Relaxed point defects in MgIn2SnAs4 (I-42m)

Each is one defect in a periodic cell, named by the atoms that it adds and removes. Nearby atoms may have rearranged, and its site needn't be the most stable one. Unless it was free, the lattice is the bulk crystal's, which may come from another functional.

One interstitial Sn atom (As24In12Mg6Sn7, charge +4), relaxed in r2SCAN+rVV10:
49
Lattice="3.0373 -9.112 -6.0099 3.0373 9.112 -6.0099 9.112 -3.0373 6.0099" pbc="T T T"
In 6.341 -3.093 -9.04
In 9.12 -0.007 -9.011
As 4.637 -4.623 -7.508
As 7.595 -1.478 -7.461
As 4.57 1.576 -7.473
Mg 9.132 -3.034 -6.081
Sn 6.039 0.012 -6.011
Mg 9.09 3.038 -6.016
Mg 3.072 -3.028 -5.861
Sn 6.171 -6.194 -5.83
As 7.552 -4.425 -4.575
As 10.559 -1.453 -4.641
As 7.569 1.525 -4.57
As 4.583 4.487 -4.634
As 13.589 -4.608 -4.538
As 4.566 -1.482 -4.49
As 4.509 -7.583 -4.445
In 12.107 -2.754 -3.055
In 9.079 0.027 -3.076
In 6.048 2.999 -3.061
In 3.029 -5.993 -2.969
In 8.875 -6.02 -3.028
Sn 12.185 -6.081 -2.901
In 6.046 -2.995 -2.945
In 3.06 -0.04 -2.9
As 10.591 -4.476 -1.574
As 10.66 1.472 -1.576
As 7.524 4.572 -1.578
As 7.559 -7.597 -1.459
As 4.584 -4.544 -1.459
As 7.684 -1.533 -1.473
As 10.567 -10.726 -1.403
As 1.504 -1.539 -1.422
As 4.597 1.527 -1.425
Sn 9.099 3.029 -0.278
Sn 9.122 -9.068 -0.017
Sn 3.076 -3.038 -0.002
Mg 6.069 -0.101 -0.034
Mg 0.095 0.047 0.002
Mg 12.1 0.007 -0.044
Sn 9.039 -2.982 0.179
As 10.63 -7.584 1.47
As 7.577 -4.611 1.504
As 10.74 -1.558 1.497
As 4.555 -1.5 1.486
As 7.663 1.572 1.514
In 9.155 -6.064 3.006
In 6.053 -3.041 2.957
In 9.151 -0.277 3.086

One interstitial Sn atom (As24In12Mg6Sn7, charge +2), relaxed in r2SCAN+rVV10:
49
Lattice="3.0373 -9.112 -6.0099 3.0373 9.112 -6.0099 9.112 -3.0373 6.0099" pbc="T T T"
In 6.15 -2.955 -9.062
In 6.022 3.059 -8.994
As 7.631 -1.483 -7.486
As 4.529 1.532 -7.456
As 4.708 -4.343 -7.334
Sn 6.081 0.017 -6.021
Sn 12.097 0.045 -5.99
Sn 6.085 -6.033 -5.932
Mg 3.054 -3.01 -5.875
Mg 9.044 -2.993 -5.941
As 13.705 -4.539 -4.585
As 4.544 4.58 -4.562
As 4.493 -7.557 -4.542
As 7.595 -4.526 -4.452
As 4.579 -1.464 -4.484
As 10.629 -1.529 -4.525
As 7.603 1.528 -4.534
In 12.226 -3.006 -3.061
In 6.015 3.004 -3.082
In 6.037 -9.008 -2.987
In 9.077 -6.117 -3.009
In 6.031 -3.037 -2.96
In 2.963 -0.008 -3.029
In 9.122 0.014 -3.027
In 12.124 3.065 -2.983
In 8.767 5.9 -2.781
As 10.821 -4.716 -1.623
As 4.413 1.601 -1.558
As 10.545 -10.611 -1.505
As 4.527 -4.558 -1.463
As 7.661 -1.561 -1.472
As 1.489 -1.49 -1.472
As 10.634 1.509 -1.492
As 7.552 -7.527 -1.431
As 7.375 4.373 -1.285
Sn 9.308 -3.239 -0.186
Mg 5.95 0.144 -0.208
Mg 6.047 -6.01 0.037
Sn 3.019 -3.018 -0.03
Mg 12.121 0.009 0.006
Sn 9.153 2.985 0.026
As 10.593 -7.565 1.495
As 7.566 -4.479 1.515
As 4.522 -1.471 1.497
As 10.56 -1.51 1.469
As 7.596 1.467 1.497
Sn 7.534 -1.504 1.556
In 9.289 0.234 3.255
Mg 9.095 -2.994 5.955

One interstitial Sn atom (As24In12Mg6Sn7, charge +1, atomic moments summing to 0.6 μB), relaxed in r2SCAN+rVV10:
49
Lattice="3.0373 -9.112 -6.0099 3.0373 9.112 -6.0099 9.112 -3.0373 6.0099" pbc="T T T"
In 6.137 -2.939 -9.041
In 6.008 3.109 -8.992
As 7.617 -1.441 -7.476
As 4.507 1.571 -7.46
As 4.71 -4.366 -7.335
Sn 6.059 0.052 -6.012
Sn 6.015 6.103 -5.989
Sn 6.106 -6.044 -5.941
Mg 3.066 -2.99 -5.911
Mg 9 -2.937 -5.887
Mg 9.08 3.126 -5.949
As 13.78 -4.512 -4.646
As 4.483 -7.521 -4.533
As 4.567 -1.451 -4.483
As 10.641 -1.476 -4.533
As 7.595 1.545 -4.511
As 4.511 4.558 -4.525
As 7.565 -4.516 -4.437
In 9.121 -6.135 -3.09
In 12.29 -2.971 -3.147
In 6.036 -8.983 -2.994
In 2.951 0.005 -3.02
In 9.106 0.012 -2.997
In 6.006 3.003 -3.028
In 12.09 3.081 -2.959
In 6.017 -3.022 -2.935
In 8.692 5.898 -2.747
As 10.994 -4.806 -1.833
As 10.521 -10.589 -1.527
As 7.561 -7.47 -1.451
As 7.747 -1.658 -1.462
As 1.486 -1.492 -1.469
As 4.453 1.535 -1.509
As 10.607 1.528 -1.466
As 4.503 -4.532 -1.427
As 7.3 4.405 -1.206
Sn 9.408 -3.478 -0.238
Mg 6.005 0.008 -0.202
Sn 9.068 -9.024 -0.002
Mg 12.064 0.002 0.037
Sn 9.132 3.032 0.041
As 7.605 1.423 1.427
As 10.582 -7.506 1.489
Sn 7.646 -1.662 1.537
As 10.513 -1.551 1.467
As 4.498 -1.472 1.515
As 7.481 -4.464 1.617
In 9.269 0.26 3.214
Mg 9.119 -2.927 5.904

One interstitial In atom (As24In13Mg6Sn6, charge +3), relaxed in r2SCAN+rVV10:
49
Lattice="3.0373 -9.112 -6.0099 3.0373 9.112 -6.0099 9.112 -3.0373 6.0099" pbc="T T T"
In 6.086 -3.022 -9.021
In 9.097 -0.038 -9.034
In 6.112 3.004 -8.996
As 4.622 -4.526 -7.45
As 7.573 -1.509 -7.492
As 4.54 1.534 -7.502
Sn 6.056 0.012 -6.053
Mg 3.047 -9.063 -5.99
Sn 6.088 -6.084 -5.98
Mg 3.043 -3.089 -6.005
Mg 9.082 -2.989 -6.038
Sn 12.152 -0.012 -6.01
Mg 9.105 2.997 -6.034
Mg 3.134 3.055 -6.011
As 10.652 -1.562 -4.566
As 4.51 -1.488 -4.578
As 7.54 1.545 -4.572
As 4.578 -7.601 -4.523
As 7.618 -4.523 -4.55
As 13.719 -4.488 -4.498
As 4.549 4.587 -4.53
In 9.106 0 -3.209
In 5.929 -3.113 -3.122
In 12.153 -3.02 -3.001
In 6.086 3.083 -3.04
In 8.959 -6.035 -2.909
In 3.161 -0.055 -2.879
As 10.604 -10.669 -1.457
As 7.557 -7.652 -1.463
As 4.563 -4.566 -1.451
As 10.699 -4.646 -1.525
As 7.624 -1.607 -1.506
As 4.601 1.585 -1.481
As 10.588 1.597 -1.507
As 7.541 4.643 -1.519
As 1.502 -1.488 -1.441
Sn 9.119 -3.272 -0.004
Sn 3.042 -3.034 -0.003
Mg 5.982 -0.001 -0.004
In 9.108 -0.003 -0.004
Sn 9.106 3.269 -0.008
As 10.68 -7.655 1.469
As 7.545 -4.656 1.522
As 10.6 -1.588 1.498
As 4.558 -1.525 1.473
As 7.632 1.59 1.503
In 9.28 -6.038 2.915
In 6.079 -3.023 2.975
In 9.123 0.008 3.208

One interstitial In atom (As24In13Mg6Sn6, charge +1), relaxed in r2SCAN+rVV10:
49
Lattice="3.0373 -9.112 -6.0099 3.0373 9.112 -6.0099 9.112 -3.0373 6.0099" pbc="T T T"
In 6.135 -2.963 -9.04
In 6.036 3.068 -8.996
As 7.62 -1.475 -7.473
As 4.528 1.54 -7.47
As 4.687 -4.362 -7.334
Sn 6.066 0.025 -6.013
Sn 6.025 6.096 -6.02
Sn 6.092 -6.027 -5.934
Mg 3.052 -3.001 -5.887
Mg 9.038 -2.984 -5.923
As 13.731 -4.532 -4.596
As 4.509 -7.555 -4.533
As 4.569 -1.463 -4.477
As 10.641 -1.513 -4.527
As 7.597 1.54 -4.535
As 4.52 4.562 -4.547
As 7.593 -4.529 -4.437
In 12.233 -3.015 -3.077
In 6.015 3.007 -3.054
In 6.051 -9.032 -2.991
In 9.11 -6.119 -3.018
In 6.034 -3.031 -2.954
In 2.963 0.003 -3.023
In 9.107 0.003 -3.032
In 12.098 3.057 -2.999
In 8.804 5.898 -2.812
As 10.826 -4.702 -1.626
As 10.561 -10.615 -1.511
As 1.475 -1.499 -1.486
As 7.648 -1.547 -1.482
As 10.61 1.516 -1.487
As 4.43 1.581 -1.53
As 7.575 -7.54 -1.441
As 4.518 -4.545 -1.447
As 7.376 4.41 -1.287
Sn 9.293 -3.224 -0.165
Mg 5.968 0.103 -0.183
Sn 9.095 -9.082 0.012
Mg 6.059 -6.023 0.019
Mg 12.108 0.006 -0.003
Sn 9.133 3.009 0.034
As 10.601 -7.558 1.497
As 7.545 -4.495 1.512
As 4.505 -1.488 1.49
In 7.53 -1.502 1.546
As 10.579 -1.498 1.479
As 7.601 1.469 1.48
In 9.282 0.204 3.221
Mg 9.108 -2.974 5.949

One interstitial In atom (As24In13Mg6Sn6, charge +2, atomic moments summing to 0.6 μB), relaxed in r2SCAN+rVV10:
49
Lattice="3.0373 -9.112 -6.0099 3.0373 9.112 -6.0099 9.112 -3.0373 6.0099" pbc="T T T"
In 6.14 -2.952 -9.052
In 6.022 3.061 -8.994
As 7.627 -1.475 -7.484
As 4.523 1.54 -7.453
As 4.697 -4.369 -7.348
Sn 6.077 0.024 -6.019
Sn 12.104 0.038 -5.992
Mg 9.085 3.097 -5.971
Sn 6.088 -6.037 -5.93
Mg 3.052 -3.017 -5.89
Mg 9.048 -2.98 -5.944
As 13.699 -4.534 -4.583
As 4.496 -7.558 -4.537
As 7.599 -4.52 -4.458
As 4.57 -1.465 -4.492
As 10.62 -1.515 -4.517
As 7.6 1.531 -4.527
As 4.537 4.579 -4.547
In 12.222 -2.996 -3.064
In 6.02 3.009 -3.067
In 6.046 -9.015 -2.989
In 9.077 -6.121 -3.015
In 6.023 -3.033 -2.96
In 2.961 -0.001 -3.032
In 9.109 0.018 -3.008
In 12.119 3.073 -2.995
In 8.805 5.914 -2.791
As 10.823 -4.715 -1.634
As 10.561 -10.608 -1.515
As 4.528 -4.56 -1.46
As 1.492 -1.495 -1.475
As 10.632 1.52 -1.492
As 4.425 1.59 -1.547
As 7.557 -7.53 -1.43
As 7.651 -1.569 -1.446
As 7.394 4.397 -1.292
Sn 9.307 -3.239 -0.186
Mg 5.942 0.119 -0.186
Sn 3.015 -3.026 -0.027
Mg 12.115 0.02 0.007
Sn 9.146 2.986 0.03
As 10.594 -7.563 1.494
As 7.572 -4.463 1.497
As 4.535 -1.493 1.506
In 7.538 -1.509 1.545
As 10.547 -1.506 1.46
As 7.597 1.451 1.499
In 9.274 0.213 3.233
Mg 9.105 -2.997 5.957

Mg in place of one As atom (As23In12Mg7Sn6, charge +1), relaxed in r2SCAN+rVV10:
48
Lattice="3.0373 -9.112 -6.0099 3.0373 9.112 -6.0099 9.112 -3.0373 6.0099" pbc="T T T"
In 6.159 -2.92 -9.035
In 8.745 0.382 -8.842
In 6.438 2.676 -8.833
As 4.628 -4.419 -7.54
As 7.624 -1.497 -7.374
As 4.593 1.507 -7.361
Sn 5.815 -6.296 -6.094
Mg 3.065 -3.056 -6.017
Mg 3.116 3.121 -5.962
Mg 9.082 -3.111 -5.923
Sn 6.059 -0.054 -5.874
Sn 12.163 -0.021 -5.9
Mg 3.724 -8.423 -5.641
As 7.431 -4.699 -4.614
As 13.85 -4.341 -4.622
As 7.67 1.518 -4.508
As 4.639 4.623 -4.486
As 4.524 -1.573 -4.441
As 10.623 -1.553 -4.445
In 9.052 -5.996 -3.002
In 6.134 -3.081 -2.996
In 3.145 0.119 -3.009
In 6.209 3.097 -3.008
In 12.215 -3.019 -2.942
In 9.146 0.032 -2.923
As 4.652 1.639 -1.512
As 10.774 -10.545 -1.398
As 7.644 -7.536 -1.387
As 10.64 -4.564 -1.445
As 4.646 -4.53 -1.372
As 7.607 -1.525 -1.423
As 1.586 -1.347 -1.384
As 10.718 1.611 -1.435
As 7.714 4.662 -1.442
Mg 11.033 4.995 -1.36
Mg 6.076 0.072 -0.058
Sn 3.093 -2.964 0.064
Sn 9.175 -2.992 0.066
Sn 9.145 3.07 0.107
Mg 6.198 -5.989 0.163
As 10.69 -1.428 1.495
As 4.36 -1.161 1.536
As 7.568 1.565 1.503
As 10.93 -7.825 1.553
As 7.698 -4.452 1.725
In 9.427 -6.205 3.001
In 5.941 -2.692 2.982
In 9.196 0.136 3

Mg in place of one As atom (As23In12Mg7Sn6, charge +3), relaxed in r2SCAN+rVV10:
48
Lattice="3.0373 -9.112 -6.0099 3.0373 9.112 -6.0099 9.112 -3.0373 6.0099" pbc="T T T"
In 6.101 -3.06 -8.994
In 9.333 -0.121 -8.674
In 5.932 3.292 -8.66
As 4.624 -4.563 -7.413
As 7.546 -1.479 -7.429
As 4.569 1.5 -7.438
Mg 3.155 -2.942 -6.082
Mg 9.067 -3.072 -5.966
Mg 3.088 3.117 -5.985
Sn 12.176 -0.06 -5.946
Sn 6.115 0.071 -5.877
Mg 9.147 3.085 -5.888
Sn 6.06 6.141 -5.932
Sn 5.827 -6.329 -5.831
Mg 3.622 -8.563 -5.709
As 7.474 -4.65 -4.577
As 13.849 -4.415 -4.557
As 4.574 -1.488 -4.483
As 10.601 -1.507 -4.487
As 4.622 4.574 -4.468
As 7.637 1.597 -4.423
In 9.114 -5.962 -3.016
In 6.164 -2.986 -3.029
In 12.177 -3.011 -3.036
In 3.137 0.117 -3.001
In 9.182 0.083 -2.935
In 6.121 3.101 -2.882
As 10.678 -4.522 -1.481
As 7.664 -1.486 -1.463
As 10.758 -10.634 -1.411
As 7.707 -7.486 -1.367
As 4.665 -4.426 -1.377
As 1.554 -1.373 -1.42
As 4.556 1.604 -1.393
As 10.73 1.66 -1.441
As 7.711 4.653 -1.412
Mg 10.969 4.854 -1.3
Mg 6.179 0.106 -0.096
Sn 9.206 -2.964 0.015
Sn 9.113 3.034 0.14
As 10.82 -7.628 1.39
As 4.559 -1.314 1.422
As 10.702 -1.44 1.491
As 7.689 -4.477 1.564
As 7.593 1.525 1.567
In 9.327 -6.117 2.901
In 6.028 -2.859 2.92
In 9.214 0.056 3.042

Mg in place of one As atom (As23In12Mg7Sn6, charge +5), relaxed in r2SCAN+rVV10:
48
Lattice="3.0373 -9.112 -6.0099 3.0373 9.112 -6.0099 9.112 -3.0373 6.0099" pbc="T T T"
In 6.203 -2.944 -9.136
In 9.397 -0.415 -8.595
In 5.769 3.276 -8.566
As 4.545 -4.534 -7.611
As 4.503 1.41 -7.416
As 7.533 -1.621 -7.328
Sn 6.409 -5.845 -6.343
Mg 3.087 -2.88 -6.088
Mg 3.139 -6.042 -6.033
Mg 3.044 3.029 -5.97
Mg 9.114 3.003 -5.964
Mg 9.1 -3.134 -5.885
Sn 6.106 0.034 -5.9
Sn 12.041 -0.012 -5.92
Sn 6.125 6.058 -5.912
As 13.594 -4.579 -4.45
As 4.545 -1.504 -4.53
As 10.57 -1.539 -4.47
As 7.646 1.526 -4.47
As 4.595 4.509 -4.506
As 7.505 -4.648 -4.411
In 3.003 0.014 -3.082
In 9.179 -6.17 -3.05
In 6.023 -2.971 -3
In 12.065 -3.049 -2.982
In 6.204 3.105 -2.986
In 9.154 5.959 -3.041
In 9.12 0.005 -2.934
As 4.605 1.469 -1.587
As 7.608 -7.563 -1.452
As 10.568 -4.588 -1.511
As 7.567 -1.523 -1.48
As 10.716 1.495 -1.475
As 10.651 -10.553 -1.448
As 4.625 -4.532 -1.409
As 1.654 -1.5 -1.423
As 7.644 4.6 -1.39
Mg 11.859 5.701 -0.254
Sn 9.065 -3.072 -0.053
Mg 6.078 -0.002 -0.045
Sn 9.165 2.991 -0.024
As 10.626 -1.58 1.384
As 7.585 1.492 1.38
As 10.711 -7.59 1.45
As 7.654 -4.627 1.476
As 4.644 -1.503 1.506
In 9.118 -0.041 2.783
In 9.159 -5.998 3.109

Mg in place of one As atom (As23In12Mg7Sn6, charge -1), relaxed in r2SCAN+rVV10:
48
Lattice="3.0373 -9.112 -6.0099 3.0373 9.112 -6.0099 9.112 -3.0373 6.0099" pbc="T T T"
In 6.164 -2.907 -9.043
In 6.549 2.541 -8.877
In 8.73 0.474 -8.792
As 4.677 -4.455 -7.541
As 7.632 -1.485 -7.364
As 4.615 1.526 -7.351
Sn 5.869 -6.306 -6.017
Mg 3.104 -3.129 -5.995
Mg 9.176 -3.082 -5.952
Mg 3.101 3.175 -6.01
Sn 6.05 -0.053 -5.851
Sn 12.257 -0.054 -5.884
Mg 3.594 -8.472 -5.604
As 7.541 -4.66 -4.603
As 13.871 -4.312 -4.619
As 7.669 1.524 -4.488
As 4.647 4.655 -4.523
As 4.524 -1.587 -4.41
As 10.665 -1.534 -4.411
In 6.163 -3.105 -2.98
In 3.106 0.116 -2.981
In 6.251 3.181 -3.007
In 9.05 -6.052 -2.942
In 12.249 -3.035 -2.914
In 9.198 0.084 -2.894
As 4.668 1.682 -1.557
As 7.845 4.707 -1.473
Mg 10.797 4.847 -1.474
As 10.779 -10.654 -1.385
As 10.672 -4.592 -1.419
As 4.602 -4.539 -1.392
As 7.628 -1.504 -1.424
As 1.421 -1.284 -1.413
As 10.724 1.742 -1.447
As 7.661 -7.559 -1.282
Mg 6.011 0.066 -0.082
Sn 3.024 -2.882 -0.026
Sn 9.173 -3.009 0.061
Mg 6.16 -5.972 0.157
Sn 9.072 3.023 0.262
As 10.702 -1.417 1.46
As 4.195 -1.033 1.467
As 11.048 -7.949 1.578
As 7.475 1.408 1.609
As 7.656 -4.444 1.687
In 5.915 -2.534 2.82
In 9.479 -6.198 2.855
In 9.198 0.059 3.064

Mg in place of one As atom (As23In12Mg7Sn6, charge -3), loosely relaxed in r2SCAN+rVV10:
48
Lattice="3.0373 -9.112 -6.0099 3.0373 9.112 -6.0099 9.112 -3.0373 6.0099" pbc="T T T"
In 6.15 -2.959 -8.931
In 6.307 2.802 -8.828
As 7.723 -1.27 -7.689
As 4.644 -4.556 -7.414
As 4.51 1.472 -7.363
Mg 9.124 -2.886 -6.165
Sn 6.118 -0.099 -6.003
Mg 3.033 -3.044 -5.916
Mg 3.041 3.049 -5.949
Mg 3.138 8.923 -5.886
Sn 6.166 -6.253 -5.792
Mg 3.301 -6.269 -5.695
As 7.703 -4.427 -4.627
As 10.66 -1.53 -4.556
As 7.666 1.505 -4.574
As 13.63 -4.621 -4.504
As 4.573 4.563 -4.491
As 4.582 -1.55 -4.45
In 5.065 -8.372 -3.917
In 8.929 -6.094 -2.98
In 6.123 -3.116 -2.962
In 12.133 -3.049 -2.984
In 9.125 -0.049 -3.008
In 6.166 3.034 -3.02
In 3.129 0.034 -2.921
As 7.143 -7.826 -2.095
As 10.616 -4.647 -1.47
As 10.661 1.497 -1.471
As 7.671 4.58 -1.477
As 1.646 -1.551 -1.404
As 7.593 -1.526 -1.396
As 4.716 1.518 -1.433
As 10.741 -10.65 -1.327
As 4.621 -4.575 -1.35
Mg 6.224 -6.268 -0.2
Sn 8.935 -8.893 -0.141
Sn 9.161 -3.083 0.021
Sn 9.078 2.97 0.024
Sn 3.216 -2.996 0.181
Mg 5.973 -0.147 0.178
As 7.678 -4.723 1.421
As 10.658 -1.532 1.536
As 7.527 1.491 1.529
As 10.724 -7.748 1.605
As 4.413 -1.405 1.881
In 6.194 -3.069 2.929
In 9.128 0.032 3.029
In 9.261 -6.096 3.058

Mg in place of one As atom (As23In12Mg7Sn6, charge +2, atomic moments summing to 0.5 μB), relaxed in r2SCAN+rVV10:
48
Lattice="3.0373 -9.112 -6.0099 3.0373 9.112 -6.0099 9.112 -3.0373 6.0099" pbc="T T T"
In 6.153 -2.96 -9.013
In 8.858 0.285 -8.896
In 6.33 2.805 -8.889
As 4.606 -4.474 -7.512
As 7.604 -1.474 -7.399
As 4.601 1.507 -7.403
Sn 5.922 -6.204 -6.019
Mg 3.083 -3.018 -6.032
Mg 9.121 -3.048 -5.95
Mg 3.12 3.123 -5.99
Sn 6.066 -0.018 -5.878
Sn 12.152 -0.011 -5.939
Mg 9.194 3.118 -5.844
Mg 3.665 -8.476 -5.573
As 7.501 -4.623 -4.584
As 13.833 -4.385 -4.587
As 10.631 -1.514 -4.454
As 7.641 1.537 -4.469
As 4.628 4.597 -4.475
As 4.54 -1.556 -4.449
In 9.081 -5.992 -2.992
In 6.141 -3.041 -2.982
In 12.201 -3.012 -2.969
In 3.118 0.099 -3.012
In 6.179 3.107 -2.957
In 9.152 0.049 -2.923
As 10.655 -4.546 -1.457
As 4.622 1.592 -1.476
As 10.782 -10.576 -1.374
As 7.619 -7.51 -1.406
As 4.641 -4.53 -1.401
As 7.632 -1.512 -1.424
As 1.569 -1.346 -1.367
As 10.714 1.623 -1.432
As 7.716 4.651 -1.419
Mg 11.008 4.949 -1.346
Mg 6.111 0.058 -0.043
Sn 3.067 -2.986 0.056
Sn 9.179 -2.998 0.055
Sn 9.131 3.044 0.13
As 10.88 -7.752 1.493
As 10.707 -1.441 1.472
As 4.413 -1.23 1.502
As 7.574 1.539 1.539
As 7.693 -4.464 1.694
In 9.397 -6.183 2.992
In 5.964 -2.745 2.976
In 9.203 0.069 3.002

Mg in place of one As atom (As23In12Mg7Sn6, charge -2, atomic moments summing to 0.5 μB), loosely relaxed in r2SCAN+rVV10:
48
Lattice="3.0373 -9.112 -6.0099 3.0373 9.112 -6.0099 9.112 -3.0373 6.0099" pbc="T T T"
In 6.511 2.497 -9.094
In 6.168 -2.893 -9.022
As 4.68 -4.454 -7.522
As 7.668 -1.481 -7.367
As 4.647 1.551 -7.366
Sn 5.859 -6.312 -5.961
Mg 3.089 -3.11 -5.992
Mg 3.11 3.165 -6.018
Mg 9.177 -3.074 -5.938
Sn 6.074 -0.04 -5.874
Sn 12.252 -0.008 -5.892
Mg 3.614 -8.437 -5.535
As 7.555 -4.662 -4.587
As 13.886 -4.289 -4.595
As 7.664 1.543 -4.478
As 4.636 4.654 -4.521
As 4.539 -1.569 -4.418
As 10.677 -1.515 -4.411
In 6.148 -3.119 -2.973
In 3.114 0.117 -2.964
In 6.237 3.192 -2.99
In 5.723 -8.68 -2.925
In 9.028 -6.074 -2.912
In 12.255 -3.009 -2.896
In 9.217 0.11 -2.898
As 4.571 -4.625 -1.479
As 4.668 1.688 -1.527
As 7.842 4.708 -1.452
As 10.665 -4.581 -1.425
As 7.643 -1.499 -1.449
As 1.437 -1.268 -1.366
As 10.723 1.768 -1.419
Mg 10.808 4.828 -1.427
As 10.801 -10.665 -1.342
As 7.609 -7.602 -1.31
Sn 3.061 -2.951 -0.064
Mg 6.023 0.043 -0.082
Mg 6.144 -5.978 0.119
Sn 9.169 -2.999 0.058
Sn 9.058 3.022 0.314
As 4.266 -1.153 1.433
As 10.702 -1.415 1.469
As 10.955 -7.847 1.592
As 7.453 1.376 1.643
As 7.617 -4.428 1.656
In 9.446 -6.108 2.857
In 5.942 -2.566 2.861
In 9.195 0.05 3.091

Sn in place of one In atom (As24In11Mg6Sn7, charge -1), loosely relaxed in r2SCAN+rVV10:
48
Lattice="3.0373 -9.112 -6.0099 3.0373 9.112 -6.0099 9.112 -3.0373 6.0099" pbc="T T T"
Sn 5.996 3.01 -9.08
In 6.075 -3.046 -9.012
In 9.075 -0.012 -9.043
As 4.551 -4.558 -7.483
As 7.597 -1.533 -7.482
As 4.534 1.455 -7.402
Sn 6.124 -6.098 -6.063
Mg 9.124 -3.027 -6.002
Mg 3.044 3.032 -5.982
Sn 6.068 -0.056 -5.947
As 4.609 -7.612 -4.602
As 7.596 -4.546 -4.553
As 13.686 -4.537 -4.523
As 4.557 -1.592 -4.475
As 10.641 -1.508 -4.534
As 7.642 1.498 -4.54
As 4.57 4.559 -4.525
In 9.085 -6.094 -3.033
In 6.083 -3.091 -2.955
In 12.134 -3.045 -2.987
In 3.055 -0.015 -3.01
In 9.137 -0.003 -2.986
In 6.119 3.029 -3.039
As 10.614 -10.624 -1.459
As 7.507 -7.564 -1.532
As 10.609 -4.585 -1.496
As 1.526 -1.51 -1.473
As 7.609 -1.518 -1.469
As 4.621 1.5 -1.529
As 10.664 1.523 -1.458
As 7.594 4.563 -1.467
As 4.526 -4.585 -1.447
Sn 9.055 -9.064 -0.045
Mg 6.082 -6.06 0.016
Mg 12.152 -6.051 -0.019
Sn 3.054 -3.013 0.022
Sn 9.132 -3.04 0.005
Mg 6.094 0.001 -0.009
Sn 9.128 3.044 0.008
As 10.54 -7.492 1.4
As 7.58 -4.526 1.48
As 4.582 -1.487 1.489
As 10.644 -1.513 1.5
As 7.606 1.511 1.474
In 9.097 -6.031 3.001
In 6.064 -3.027 3.001
In 9.101 -0.017 3.018
Mg 9.112 -3.034 5.992

In in place of one As atom (As23In13Mg6Sn6, charge -2), relaxed in r2SCAN+rVV10:
48
Lattice="3.0373 -9.112 -6.0099 3.0373 9.112 -6.0099 9.112 -3.0373 6.0099" pbc="T T T"
In 6.102 -2.976 -9.033
In 9.108 -0.015 -9.004
In 6.071 3.003 -9.015
As 4.604 -4.484 -7.512
As 7.632 -1.572 -7.415
As 4.512 1.546 -7.389
Sn 6.037 -6.108 -5.991
Mg 3.057 -3.041 -6.002
Mg 9.178 -3.033 -5.965
Sn 6.09 -0.011 -6.01
In 4.389 -7.788 -4.601
As 7.647 -4.54 -4.562
As 7.645 1.531 -4.566
As 4.565 4.597 -4.554
As 13.625 -4.548 -4.549
As 4.571 -1.522 -4.516
As 10.68 -1.504 -4.505
In 6.119 3.065 -3.058
In 9.06 -6.096 -2.991
In 6.095 -3.089 -3.016
In 12.171 -3.023 -2.951
In 3.083 0.043 -2.998
In 9.128 0.006 -3.002
As 10.605 -10.604 -1.53
As 4.53 -4.553 -1.476
As 10.631 -4.58 -1.471
As 1.528 -1.511 -1.536
As 7.589 -1.515 -1.483
As 10.625 1.542 -1.457
As 4.62 1.586 -1.518
As 7.614 4.585 -1.493
As 7.604 -7.641 -1.441
Mg 11.978 5.931 -0.201
Mg 6.084 -6.068 -0.076
Sn 9.177 -9.069 0.042
Sn 3.069 -2.99 -0.012
Sn 9.121 -3.035 -0.003
Mg 6.033 -0.007 -0.033
Mg 12.116 0.03 0.047
Sn 9.05 3.016 0.033
As 7.581 -4.574 1.438
As 10.652 -7.538 1.532
As 4.588 -1.517 1.493
As 10.616 -1.499 1.502
As 7.532 1.474 1.488
In 9.101 -6.063 2.981
In 6.094 -3.031 2.951
In 9.13 0.054 3.039

In in place of one As atom (As23In13Mg6Sn6, charge -1, atomic moments summing to 0.5 μB), relaxed in r2SCAN+rVV10:
48
Lattice="3.0373 -9.112 -6.0099 3.0373 9.112 -6.0099 9.112 -3.0373 6.0099" pbc="T T T"
In 6.112 -2.986 -9.042
In 9.125 -0.155 -9.004
In 5.893 3.024 -9.016
As 4.592 -4.479 -7.539
As 7.617 -1.605 -7.393
As 4.471 1.517 -7.368
Sn 6.073 -6.079 -6.08
Mg 3.063 -3.034 -6.022
Sn 6.096 -0.007 -6.005
Mg 9.171 -3.06 -5.946
As 7.623 -4.561 -4.557
As 7.654 1.529 -4.569
As 4.579 4.588 -4.551
In 4.518 -7.64 -4.458
As 13.638 -4.536 -4.527
As 4.567 -1.524 -4.528
As 10.665 -1.506 -4.503
In 6.142 3.067 -3.062
In 9.063 -6.105 -3.005
In 6.079 -3.087 -3.024
In 12.14 -3.036 -2.951
In 3.087 0.042 -3.017
In 9.123 0.005 -2.996
As 10.635 -10.575 -1.486
As 7.576 -7.66 -1.494
As 4.507 -4.596 -1.529
As 10.61 -4.59 -1.472
As 1.563 -1.481 -1.484
As 7.581 -1.524 -1.49
As 10.64 1.542 -1.462
As 4.637 1.575 -1.544
As 7.621 4.588 -1.483
Mg 6.081 -6.079 -0.089
Mg 12.004 5.964 -0.135
Sn 9.128 -9.063 0.032
Sn 3.092 -3.031 -0.017
Sn 9.111 -3.036 -0.006
Mg 6.056 0.008 -0.04
Sn 9.084 3.031 0.016
Mg 12.107 0.034 0.064
As 7.571 -4.57 1.439
As 10.599 -7.495 1.494
As 4.631 -1.552 1.465
As 10.606 -1.509 1.501
As 7.557 1.5 1.469
In 9.096 -6.015 3.015
In 6.124 -3.031 2.993
In 9.127 0.057 3.016
